Relaxed structures from a DFT study of these cases:
- tetrakis(dimethylamido)hafnium adsorbed on a full inhibitor layer of ethanol (bound by EtOH → C2H5O* + ½ H2; 6.7 per nm²) on bare TiN(100)
- the reaction [C2H5O]* + Hf(NMe2)4 → NMe2* + [C2H5O]Hf(NMe2)3 (Hf(NMe2)4 = tetrakis(dimethylamido)hafnium) at a full inhibitor layer of ethanol (bound by EtOH → C2H5O* + ½ H2; 6.7 per nm²) on bare TiN(100)
- tetrakis(dimethylamido)hafnium adsorbed on a full inhibitor layer of ethanol (bound by EtOH → C2H5O* + ½ H2; 6.7 per nm²), less one molecule per cell, on bare TiN(100)
- the reaction [C2H5O]* + Hf(NMe2)4 → NMe2* + [C2H5O]Hf(NMe2)3 (Hf(NMe2)4 = tetrakis(dimethylamido)hafnium) at a full inhibitor layer of ethanol (bound by EtOH → C2H5O* + ½ H2; 6.7 per nm²), less one molecule per cell, on bare TiN(100)

They can include metastable forms and reference structures, such as a clean host or a free molecule. Learned potentials proposed many of the starting structures, and made any amorphous part.

A slab (C30H79HfN84O11Ti80), relaxed in r2SCAN+rVV10 with the first 80 atoms held:
285
Lattice="13.3585 0 0 0 13.3585 0 0 0 32.5" pbc="T T F"
N 0 0 6
N 6.679 0 6
Ti 4.676 0.668 6
Ti 11.355 0.668 6
N 2.672 1.336 6
N 9.351 1.336 6
Ti 0.668 2.004 6
Ti 7.347 2.004 6
N 5.343 2.672 6
N 12.023 2.672 6
Ti 3.34 3.34 6
Ti 10.019 3.34 6
N 1.336 4.008 6
N 8.015 4.008 6
Ti 6.011 4.676 6
Ti 12.691 4.676 6
N 4.008 5.343 6
N 10.687 5.343 6
Ti 2.004 6.011 6
Ti 8.683 6.011 6
N 0 6.679 6
N 6.679 6.679 6
Ti 4.676 7.347 6
Ti 11.355 7.347 6
N 2.672 8.015 6
N 9.351 8.015 6
Ti 0.668 8.683 6
Ti 7.347 8.683 6
N 5.343 9.351 6
N 12.023 9.351 6
Ti 3.34 10.019 6
Ti 10.019 10.019 6
N 1.336 10.687 6
N 8.015 10.687 6
Ti 6.011 11.355 6
Ti 12.691 11.355 6
N 4.008 12.023 6
N 10.687 12.023 6
Ti 2.004 12.691 6
Ti 8.683 12.691 6
Ti 0 0 8.112
Ti 6.679 0 8.112
N 4.676 0.668 8.112
N 11.355 0.668 8.112
Ti 2.672 1.336 8.112
Ti 9.351 1.336 8.112
N 0.668 2.004 8.112
N 7.347 2.004 8.112
Ti 5.343 2.672 8.112
Ti 12.023 2.672 8.112
N 3.34 3.34 8.112
N 10.019 3.34 8.112
Ti 1.336 4.008 8.112
Ti 8.015 4.008 8.112
N 6.011 4.676 8.112
N 12.691 4.676 8.112
Ti 4.008 5.343 8.112
Ti 10.687 5.343 8.112
N 2.004 6.011 8.112
N 8.683 6.011 8.112
Ti 0 6.679 8.112
Ti 6.679 6.679 8.112
N 4.676 7.347 8.112
N 11.355 7.347 8.112
Ti 2.672 8.015 8.112
Ti 9.351 8.015 8.112
N 0.668 8.683 8.112
N 7.347 8.683 8.112
Ti 5.343 9.351 8.112
Ti 12.023 9.351 8.112
N 3.34 10.019 8.112
N 10.019 10.019 8.112
Ti 1.336 10.687 8.112
Ti 8.015 10.687 8.112
N 6.011 11.355 8.112
N 12.691 11.355 8.112
Ti 4.008 12.023 8.112
Ti 10.687 12.023 8.112
N 2.004 12.691 8.112
N 8.683 12.691 8.112
Ti 4.677 0.642 10.222
Ti 11.357 0.702 10.221
N 9.347 1.334 10.246
Ti 0.666 2.003 10.219
Ti 7.347 2.006 10.233
N 5.345 2.674 10.244
Ti 3.34 3.327 10.221
Ti 10.021 3.366 10.224
N 1.331 4.019 10.235
Ti 12.649 4.642 10.212
Ti 6.018 4.712 10.221
Ti 2.041 6.038 10.213
Ti 8.678 5.983 10.225
N 0.002 6.667 10.234
Ti 4.673 7.322 10.22
Ti 11.354 7.362 10.224
N 9.348 8.009 10.24
Ti 0.668 8.684 10.216
Ti 7.349 8.688 10.231
N 5.346 9.353 10.244
Ti 3.338 10.006 10.222
Ti 10.022 10.026 10.235
N 1.339 10.697 10.229
Ti 12.675 11.316 10.222
Ti 6.02 11.387 10.226
N 10.681 12.033 10.241
Ti 2.039 12.721 10.211
Ti 8.647 12.659 10.218
N 0 13.347 10.233
N 6.677 0.008 10.266
N 2.674 1.341 10.256
N 12.017 2.669 10.263
N 8.012 4.003 10.26
N 4.01 5.336 10.264
N 10.683 5.352 10.266
N 6.683 6.687 10.262
N 2.676 8.018 10.256
N 12.02 9.346 10.261
N 8.014 10.68 10.266
N 4.011 12.016 10.265
Ti 13.35 0.015 12.207
Ti 9.352 1.335 12.22
Ti 5.34 2.669 12.218
Ti 1.326 3.989 12.209
Ti 13.355 6.696 12.202
Ti 9.365 8.028 12.218
Ti 5.34 9.353 12.217
Ti 1.332 10.675 12.209
Ti 10.693 12.005 12.238
N 4.668 0.684 12.319
N 11.347 0.656 12.331
N 0.661 2.002 12.296
N 7.347 2.007 12.315
N 3.325 3.326 12.3
N 10.018 3.327 12.312
N 6.014 4.671 12.291
N 12.702 4.676 12.313
N 1.989 6.006 12.315
N 8.682 6.029 12.303
N 4.673 7.36 12.311
N 11.367 7.365 12.321
N 0.67 8.678 12.29
N 7.35 8.689 12.311
N 3.33 10.004 12.303
N 10.039 10.012 12.342
N 6.019 11.345 12.308
N 12.695 11.365 12.334
N 1.987 12.69 12.31
N 8.687 12.696 12.329
Ti 3.99 5.348 12.52
Ti 10.711 5.334 12.538
Ti 3.986 12.036 12.514
Ti 6.69 0.001 12.591
Ti 2.665 1.343 12.561
Ti 12.018 2.656 12.591
Ti 8.002 4.022 12.558
Ti 6.69 6.686 12.573
Ti 2.675 8.012 12.561
Ti 12.045 9.352 12.593
Ti 8.007 10.684 12.588
O 4.026 5.121 14.345
O 3.989 11.841 14.338
O 6.634 0.106 14.397
O 2.503 1.27 14.387
O 12.057 2.622 14.387
O 7.992 4.011 14.36
O 10.728 5.492 14.357
O 6.634 6.793 14.379
O 2.57 7.911 14.386
O 12.349 9.417 14.423
O 8.074 10.575 14.391
H 4.513 3.137 14.528
H 4.487 9.868 14.583
H 10.247 11.956 14.629
H 1.029 9.509 14.705
H 0.162 11.055 14.848
H 0.613 0.695 14.94
H 1.953 6.045 14.934
H 10.367 7.437 14.89
H 11.856 12.703 14.907
H 1.135 3.551 15.022
H 13.291 4.884 15.035
H 1.862 12.778 14.97
C 4.66 4.1 15.062
H 5.737 4.306 15.098
C 0.106 9.978 15.08
C 4.601 10.842 15.099
C 1.67 0.478 15.191
H 4.847 0.749 15.153
H 9.041 6.282 15.194
C 10.132 6.411 15.23
H 0.771 7.347 15.201
H 4.852 7.411 15.161
H 6.159 8.608 15.185
H 8.28 8.721 15.232
H 5.674 11.059 15.178
H 6.202 1.888 15.293
H 8.354 2.254 15.293
C 1.843 7.083 15.261
C 5.926 7.543 15.332
C 5.919 0.828 15.371
C 8.573 3.318 15.425
H 9.661 3.451 15.373
C 8.553 9.768 15.431
H 9.651 9.815 15.444
C 11.055 12.11 15.383
H 8.953 0.328 15.47
H 10.468 1.262 15.535
C 0.283 3.993 15.557
H 11.438 11.121 15.606
C 12.507 2.996 15.652
C 9.81 0.596 16.111
H 12.817 2.096 16.197
H 11.671 3.441 16.207
H 2.889 10.468 16.325
H 3.002 3.76 16.388
C 4.077 3.926 16.45
C 3.944 10.709 16.457
N 10.511 12.766 16.537
H 0.633 4.287 16.55
C 10.657 6.229 16.641
C 0.038 9.795 16.584
C 1.908 0.737 16.665
H 11.722 6.468 16.694
C 6.304 7.129 16.74
C 2.34 7.214 16.686
C 6.214 0.323 16.77
C 8.038 3.789 16.765
H 3.373 6.872 16.75
H 13.28 8.741 16.84
H 6.898 10.127 16.777
C 7.985 10.23 16.759
H 5.994 12.617 16.847
H 2.939 0.489 16.924
H 1.735 1.785 16.913
H 4.525 3.06 16.941
H 6.98 3.546 16.879
H 8.153 4.868 16.865
H 6.076 6.075 16.901
H 7.372 7.278 16.918
H 8.233 11.283 16.917
H 7.259 0.469 17.044
H 9.418 1.159 16.963
H 10.516 5.197 16.968
H 2.295 8.247 17.03
H 4.408 9.906 17.035
H 12.56 10.34 17.024
H 4.02 11.639 17.023
H 4.258 4.807 17.068
H 0.949 10.169 17.053
H 1.234 0.119 17.266
H 10.118 6.877 17.334
H 1.732 6.6 17.356
H 5.591 0.854 17.496
H 5.75 7.722 17.472
H 10.727 9.106 17.522
H 8.586 3.308 17.579
H 8.394 9.641 17.582
H 11.569 1.779 18.232
Hf 10.653 12.339 18.538
H 13.297 1.754 18.589
C 10.779 9.082 18.612
H 11.677 8.509 18.887
C 12.307 1.486 18.987
H 9.91 8.514 18.98
N 10.8 10.413 19.156
N 12.21 0.073 19.285
H 7.807 1.504 19.281
H 9.556 1.753 19.409
H 6.92 12.537 19.4
N 8.961 13.094 19.394
H 8.062 11.204 19.62
C 8.73 1.119 19.742
H 0.883 13.227 19.829
H 12.135 2.108 19.88
C 7.877 12.253 19.864
C 13.233 13.021 20.221
H 13.171 11.949 20.419
C 10.812 10.402 20.61
H 8.631 1.256 20.83
H 9.945 9.863 21.019
H 11.722 9.933 21.012
H 10.77 11.425 21.013
H 7.746 12.33 20.955
H 13.149 0.191 21.183

A slab (C30H79HfN84O11Ti80), relaxed in r2SCAN+rVV10 with the first 80 atoms held:
285
Lattice="13.3585 0 0 0 13.3585 0 0 0 32.5" pbc="T T F"
N 0 0 6
N 6.679 0 6
Ti 4.676 0.668 6
Ti 11.355 0.668 6
N 2.672 1.336 6
N 9.351 1.336 6
Ti 0.668 2.004 6
Ti 7.347 2.004 6
N 5.343 2.672 6
N 12.023 2.672 6
Ti 3.34 3.34 6
Ti 10.019 3.34 6
N 1.336 4.008 6
N 8.015 4.008 6
Ti 6.011 4.676 6
Ti 12.691 4.676 6
N 4.008 5.343 6
N 10.687 5.343 6
Ti 2.004 6.011 6
Ti 8.683 6.011 6
N 0 6.679 6
N 6.679 6.679 6
Ti 4.676 7.347 6
Ti 11.355 7.347 6
N 2.672 8.015 6
N 9.351 8.015 6
Ti 0.668 8.683 6
Ti 7.347 8.683 6
N 5.343 9.351 6
N 12.023 9.351 6
Ti 3.34 10.019 6
Ti 10.019 10.019 6
N 1.336 10.687 6
N 8.015 10.687 6
Ti 6.011 11.355 6
Ti 12.691 11.355 6
N 4.008 12.023 6
N 10.687 12.023 6
Ti 2.004 12.691 6
Ti 8.683 12.691 6
Ti 0 0 8.112
Ti 6.679 0 8.112
N 4.676 0.668 8.112
N 11.355 0.668 8.112
Ti 2.672 1.336 8.112
Ti 9.351 1.336 8.112
N 0.668 2.004 8.112
N 7.347 2.004 8.112
Ti 5.343 2.672 8.112
Ti 12.023 2.672 8.112
N 3.34 3.34 8.112
N 10.019 3.34 8.112
Ti 1.336 4.008 8.112
Ti 8.015 4.008 8.112
N 6.011 4.676 8.112
N 12.691 4.676 8.112
Ti 4.008 5.343 8.112
Ti 10.687 5.343 8.112
N 2.004 6.011 8.112
N 8.683 6.011 8.112
Ti 0 6.679 8.112
Ti 6.679 6.679 8.112
N 4.676 7.347 8.112
N 11.355 7.347 8.112
Ti 2.672 8.015 8.112
Ti 9.351 8.015 8.112
N 0.668 8.683 8.112
N 7.347 8.683 8.112
Ti 5.343 9.351 8.112
Ti 12.023 9.351 8.112
N 3.34 10.019 8.112
N 10.019 10.019 8.112
Ti 1.336 10.687 8.112
Ti 8.015 10.687 8.112
N 6.011 11.355 8.112
N 12.691 11.355 8.112
Ti 4.008 12.023 8.112
Ti 10.687 12.023 8.112
N 2.004 12.691 8.112
N 8.683 12.691 8.112
Ti 4.674 0.64 10.221
Ti 11.362 0.709 10.21
N 9.346 1.328 10.231
Ti 0.665 2.009 10.221
Ti 7.348 2.008 10.223
N 5.342 2.673 10.242
Ti 3.335 3.336 10.225
Ti 10.018 3.346 10.226
N 1.34 4.017 10.232
Ti 6.026 4.704 10.216
Ti 12.692 4.664 10.228
N 10.684 5.359 10.245
Ti 1.998 6.042 10.229
Ti 8.65 6 10.224
Ti 4.671 7.315 10.216
Ti 11.395 7.376 10.241
N 9.36 8.003 10.242
Ti 0.664 8.648 10.23
Ti 7.356 8.687 10.233
N 5.343 9.35 10.244
Ti 3.334 10.017 10.222
Ti 10.012 10.011 10.227
N 1.337 10.689 10.237
Ti 12.683 11.311 10.213
Ti 6.013 11.384 10.221
N 10.682 12.031 10.233
Ti 2.044 12.728 10.207
Ti 8.643 12.661 10.211
N 0.003 13.35 10.231
N 6.675 0.006 10.264
N 2.675 1.345 10.259
N 12.021 2.677 10.26
N 8.016 4.005 10.257
N 4.005 5.337 10.261
N 0 6.67 10.266
N 6.678 6.689 10.265
N 2.674 8.019 10.259
N 12.026 9.348 10.273
N 8.011 10.68 10.26
N 4.01 12.018 10.264
Ti 13.348 0.018 12.201
Ti 9.358 1.345 12.208
Ti 5.341 2.67 12.212
Ti 1.326 3.99 12.227
Ti 10.687 5.326 12.223
Ti 9.362 8.035 12.246
Ti 5.343 9.354 12.21
Ti 1.34 10.696 12.206
Ti 10.687 12.013 12.201
N 4.671 0.684 12.314
N 11.348 0.655 12.337
N 0.655 2.002 12.307
N 7.347 2.001 12.298
N 3.335 3.328 12.307
N 10.02 3.339 12.318
N 12.677 4.65 12.288
N 6.023 4.662 12.293
N 2.009 6.006 12.291
N 8.691 6.013 12.324
N 4.67 7.358 12.299
N 0.673 8.701 12.327
N 7.346 8.697 12.324
N 3.339 10.023 12.295
N 10.025 10.028 12.31
N 6.012 11.341 12.311
N 12.699 11.382 12.305
N 1.99 12.691 12.321
N 8.694 12.697 12.316
N 11.363 7.347 12.4
Ti 8 4.008 12.549
Ti 4.003 5.35 12.516
Ti 6.69 0 12.559
Ti 2.674 1.347 12.564
Ti 12.018 2.663 12.619
Ti 6.684 6.676 12.558
Ti 13.347 6.655 12.598
Ti 2.682 8.017 12.555
Ti 12.04 9.378 12.555
Ti 8.012 10.686 12.571
Ti 3.993 12.026 12.555
O 4.076 5.167 14.332
O 6.652 0.11 14.372
O 2.536 1.309 14.391
O 12.02 2.636 14.413
O 8.032 3.866 14.368
O 6.601 6.78 14.363
H 8.666 7.972 14.373
O 2.697 8.087 14.359
O 12.122 9.669 14.394
O 8.158 10.771 14.39
O 4.007 11.88 14.373
H 0.679 4.204 14.456
N 0.116 6.258 14.494
H 4.538 3.193 14.62
H 2.024 5.371 14.744
C 0.969 5.173 14.93
H 0.397 10.826 14.88
H 12.219 11.671 14.851
H 0.66 0.715 14.95
H 8.522 1.971 14.979
H 4.448 9.977 14.986
H 10.054 11.288 14.958
H 8.835 12.592 15.015
H 6.25 1.964 15.127
H 9.812 3.181 15.072
C 4.661 4.173 15.122
H 10.159 5.943 15.057
H 4.887 7.57 15.123
H 10.235 8.44 15.145
C 12.686 10.711 15.133
H 1.943 12.845 15.097
C 1.716 0.552 15.237
H 4.928 0.783 15.24
C 8.741 3.027 15.234
H 5.736 4.375 15.208
H 11.956 7.489 15.246
H 0.93 8.565 15.241
H 6.333 8.613 15.222
H 5.728 11.187 15.229
C 9.006 11.525 15.214
C 6.016 0.909 15.334
C 5.964 7.579 15.326
C 9.29 7.911 15.275
C 4.643 11.022 15.283
C 2.003 8.701 15.405
H 2.209 9.781 15.377
H 8.48 5.952 15.566
C 12.614 6.689 15.57
C 9.433 6.467 15.701
C 12.102 2.511 15.796
H 12.071 0.351 15.859
H 10.475 1.094 15.997
H 0.847 4.982 16.005
H 12.016 5.853 15.956
H 8.697 8.457 16.009
H 13.152 2.597 16.098
C 11.524 1.194 16.285
H 11.57 3.355 16.26
H 2.959 3.755 16.376
H 13.201 7.061 16.425
C 3.996 4.074 16.481
C 12.532 10.495 16.622
C 6.483 0.553 16.731
C 1.917 0.932 16.691
C 8.375 3.301 16.679
H 2.274 7.043 16.745
C 6.229 7.084 16.739
C 2.426 8.124 16.741
C 4.134 11.248 16.695
C 8.766 11.232 16.682
H 7.562 0.686 16.827
H 7.304 3.17 16.839
H 5.968 6.029 16.825
H 3.069 11.021 16.777
H 1.666 1.978 16.869
H 8.637 4.323 16.948
H 3.483 8.319 16.929
H 12.959 9.537 16.925
H 9.057 10.215 16.937
H 11.476 10.499 16.893
H 7.71 11.356 16.92
H 2.961 0.785 16.974
H 4.013 5.04 16.99
O 9.842 6.377 17.042
H 7.274 7.201 17.028
H 4.276 12.286 16.991
H 6.25 12.875 16.962
H 4.516 3.341 17.105
H 13.032 11.294 17.177
H 1.293 0.309 17.338
H 9.343 11.921 17.306
H 11.593 1.131 17.374
H 8.909 2.626 17.354
H 4.675 10.611 17.4
H 5.991 1.189 17.473
H 5.618 7.646 17.45
H 1.845 8.564 17.555
H 0.024 3.802 18.075
H 10.487 8.999 18.134
H 11.751 3.39 18.639
H 0.946 6.035 18.631
C 12.657 3.953 18.89
H 7.532 5.48 18.915
Hf 10.455 6.056 18.851
N 12.356 5.353 19.098
C 10.462 9.113 19.219
H 7.446 3.781 19.395
C 0.192 6.1 19.43
H 9.567 9.7 19.476
H 11.34 9.711 19.512
H 13.312 7.154 19.585
C 7.825 4.77 19.695
H 13.087 3.494 19.794
N 9.263 4.763 19.878
N 10.456 7.816 19.854
H 0.664 5.718 20.349
H 9.378 2.795 20.648
H 7.303 5.057 20.619
C 9.665 3.827 20.904
H 10.748 3.849 21.047
C 10.387 7.912 21.297
H 9.478 8.437 21.628
H 11.249 8.462 21.703
H 10.381 6.918 21.751
H 9.194 4.059 21.872

A slab (C22H56N81O10Ti80), relaxed in r2SCAN+rVV10 with the first 80 atoms held:
249
Lattice="13.3585 0 0 0 13.3585 0 0 0 32.5" pbc="T T F"
N 0 0 6
N 6.679 0 6
Ti 4.676 0.668 6
Ti 11.355 0.668 6
N 2.672 1.336 6
N 9.351 1.336 6
Ti 0.668 2.004 6
Ti 7.347 2.004 6
N 5.343 2.672 6
N 12.023 2.672 6
Ti 3.34 3.34 6
Ti 10.019 3.34 6
N 1.336 4.008 6
N 8.015 4.008 6
Ti 6.011 4.676 6
Ti 12.691 4.676 6
N 4.008 5.343 6
N 10.687 5.343 6
Ti 2.004 6.011 6
Ti 8.683 6.011 6
N 0 6.679 6
N 6.679 6.679 6
Ti 4.676 7.347 6
Ti 11.355 7.347 6
N 2.672 8.015 6
N 9.351 8.015 6
Ti 0.668 8.683 6
Ti 7.347 8.683 6
N 5.343 9.351 6
N 12.023 9.351 6
Ti 3.34 10.019 6
Ti 10.019 10.019 6
N 1.336 10.687 6
N 8.015 10.687 6
Ti 6.011 11.355 6
Ti 12.691 11.355 6
N 4.008 12.023 6
N 10.687 12.023 6
Ti 2.004 12.691 6
Ti 8.683 12.691 6
Ti 0 0 8.112
Ti 6.679 0 8.112
N 4.676 0.668 8.112
N 11.355 0.668 8.112
Ti 2.672 1.336 8.112
Ti 9.351 1.336 8.112
N 0.668 2.004 8.112
N 7.347 2.004 8.112
Ti 5.343 2.672 8.112
Ti 12.023 2.672 8.112
N 3.34 3.34 8.112
N 10.019 3.34 8.112
Ti 1.336 4.008 8.112
Ti 8.015 4.008 8.112
N 6.011 4.676 8.112
N 12.691 4.676 8.112
Ti 4.008 5.343 8.112
Ti 10.687 5.343 8.112
N 2.004 6.011 8.112
N 8.683 6.011 8.112
Ti 0 6.679 8.112
Ti 6.679 6.679 8.112
N 4.676 7.347 8.112
N 11.355 7.347 8.112
Ti 2.672 8.015 8.112
Ti 9.351 8.015 8.112
N 0.668 8.683 8.112
N 7.347 8.683 8.112
Ti 5.343 9.351 8.112
Ti 12.023 9.351 8.112
N 3.34 10.019 8.112
N 10.019 10.019 8.112
Ti 1.336 10.687 8.112
Ti 8.015 10.687 8.112
N 6.011 11.355 8.112
N 12.691 11.355 8.112
Ti 4.008 12.023 8.112
Ti 10.687 12.023 8.112
N 2.004 12.691 8.112
N 8.683 12.691 8.112
Ti 4.675 0.639 10.221
Ti 11.363 0.709 10.214
N 9.347 1.326 10.234
Ti 0.665 2.007 10.223
Ti 7.352 2.012 10.226
N 5.344 2.673 10.244
Ti 3.337 3.339 10.227
Ti 10.02 3.342 10.227
N 1.341 4.017 10.237
Ti 6.023 4.705 10.218
Ti 12.69 4.657 10.227
N 10.684 5.356 10.238
Ti 2 6.047 10.229
Ti 8.647 5.989 10.21
Ti 4.669 7.312 10.219
Ti 11.403 7.376 10.225
N 9.357 8.004 10.236
Ti 0.667 8.656 10.225
Ti 7.345 8.691 10.22
N 5.34 9.351 10.243
Ti 3.333 10.015 10.226
Ti 10.013 10.02 10.219
N 1.337 10.69 10.241
Ti 12.683 11.31 10.22
Ti 6.014 11.385 10.221
N 10.683 12.032 10.237
Ti 2.043 12.727 10.209
Ti 8.645 12.66 10.213
N 0.003 13.349 10.236
N 6.678 0.007 10.266
N 2.676 1.345 10.26
N 12.022 2.674 10.259
N 8.015 4.003 10.258
N 4.004 5.338 10.263
N 0.002 6.669 10.261
N 6.676 6.688 10.261
N 2.675 8.02 10.261
N 12.025 9.35 10.264
N 8.01 10.681 10.257
N 4.009 12.017 10.264
Ti 13.349 0.018 12.207
Ti 9.362 1.346 12.211
Ti 5.346 2.669 12.211
Ti 1.324 3.987 12.222
Ti 10.686 5.321 12.214
Ti 9.354 8.031 12.207
Ti 5.342 9.353 12.209
Ti 1.334 10.692 12.21
Ti 10.688 12.008 12.206
N 4.676 0.683 12.311
N 11.35 0.656 12.341
N 0.657 2.004 12.312
N 7.351 2.007 12.305
N 3.339 3.331 12.312
N 10.024 3.337 12.32
N 12.676 4.646 12.29
N 6.021 4.664 12.304
N 1.996 6.01 12.312
N 8.699 6.018 12.309
N 4.672 7.36 12.305
N 11.352 7.352 12.344
N 0.672 8.704 12.318
N 7.349 8.691 12.305
N 3.338 10.021 12.3
N 10.02 10.022 12.302
N 6.013 11.341 12.308
N 12.696 11.375 12.341
N 1.989 12.691 12.324
N 8.699 12.691 12.328
Ti 4 5.349 12.545
Ti 13.343 6.678 12.54
Ti 3.994 12.028 12.55
Ti 2.68 1.347 12.56
Ti 12.024 2.667 12.636
Ti 8.002 4.013 12.556
Ti 6.699 6.683 12.561
Ti 2.68 8.019 12.571
Ti 12.024 9.363 12.566
Ti 8.011 10.674 12.572
Ti 6.697 13.354 12.554
O 6.68 0.122 14.373
O 2.579 1.325 14.381
O 12.044 2.638 14.432
O 8.062 3.928 14.37
O 4.037 5.208 14.351
O 6.699 6.805 14.354
O 2.664 8.086 14.375
O 12.037 9.519 14.397
O 8.09 10.662 14.384
O 4.011 11.883 14.367
N 13.201 6.335 14.466
H 0.648 4.375 14.716
H 11.348 5.32 14.768
H 1.821 5.723 14.839
H 4.309 3.267 14.933
H 11.296 7.111 14.879
H 4.434 9.981 15
H 0.74 0.754 15.061
H 6.246 2 15.061
H 9.853 3.262 15.068
C 0.797 5.427 15.062
C 11.905 6.234 15.095
H 6.454 8.672 15.143
H 11.887 11.437 15.113
H 8.521 2.103 15.171
H 5.686 4.374 15.212
H 0.143 10.748 15.152
H 5.735 11.177 15.201
H 9.879 11.162 15.226
H 2.041 12.91 15.236
C 1.807 0.622 15.311
H 4.962 0.788 15.252
C 6.047 0.945 15.315
C 8.785 3.169 15.293
C 4.591 4.285 15.25
H 0.896 8.455 15.305
H 2.083 9.784 15.342
C 12.438 10.501 15.304
C 4.65 11.028 15.277
H 5.098 7.533 15.376
C 6.193 7.626 15.37
C 1.961 8.691 15.424
C 8.803 11.298 15.407
H 8.582 12.373 15.375
H 12.062 0.288 15.748
C 12.122 2.447 15.81
H 10.478 1.045 15.933
H 13.173 2.507 16.118
C 11.528 1.112 16.225
H 0.676 5.388 16.154
H 11.998 6.142 16.186
H 11.596 3.269 16.316
C 6.554 0.658 16.716
C 2.077 1.121 16.717
C 8.501 3.624 16.711
H 2.998 4.394 16.703
C 4.081 4.52 16.659
C 6.782 7.234 16.711
H 7.869 7.337 16.692
C 12.208 10.047 16.732
C 4.168 11.286 16.693
H 7.62 0.879 16.803
H 1.87 2.19 16.796
H 8.781 4.673 16.828
C 2.469 8.211 16.769
H 8.683 9.654 16.8
C 8.436 10.716 16.759
H 3.1 11.081 16.79
H 7.439 3.526 16.943
H 6.544 6.196 16.946
H 2.338 7.132 16.857
H 3.529 8.439 16.891
H 12.772 9.136 16.936
H 11.151 9.836 16.897
H 7.365 10.824 16.941
H 3.126 0.963 16.976
H 4.323 5.531 16.992
H 4.338 12.327 16.968
H 6.406 12.967 16.969
H 11.597 0.986 17.308
H 4.538 3.806 17.35
H 1.458 0.587 17.443
H 6.018 1.269 17.448
H 9.068 3.026 17.429
H 4.704 10.649 17.402
H 12.524 10.821 17.437
H 6.388 7.875 17.504
H 1.919 8.698 17.579
H 8.975 11.232 17.557

A molecule (C8H23HfN3O), relaxed in r2SCAN+rVV10:
36
C8H23HfN3O
C -0.835 1.974 -3.116
C -0.697 0.463 -3.139
O -0.455 -0.048 -1.862
H -1.013 2.363 -4.121
H 0.075 2.433 -2.723
H -1.67 2.272 -2.48
H -1.613 0.01 -3.54
H 0.123 0.172 -3.808
Hf 0.006 -0.25 0.007
C 2.845 -0.841 -0.66
N 1.758 -1.251 0.207
C 2.108 -2.399 1.012
H 3.147 -1.642 -1.351
H 2.554 0.023 -1.269
H 3.736 -0.548 -0.085
H 1.265 -2.693 1.64
H 2.963 -2.186 1.669
H 2.387 -3.263 0.389
C -0.886 2.443 0.836
N 0.243 1.538 0.933
C 1.365 2.135 1.618
H -1.726 1.964 0.318
H -0.638 3.359 0.28
H -1.251 2.745 1.829
H 2.196 1.43 1.667
H 1.716 3.046 1.11
H 1.103 2.422 2.648
C -2.001 -2.445 0.365
N -1.437 -1.273 1.005
C -2.091 -0.971 2.258
H -1.505 -2.643 -0.591
H -1.884 -3.344 0.988
H -3.075 -2.325 0.158
H -1.659 -0.076 2.708
H -3.17 -0.799 2.124
H -1.985 -1.796 2.978
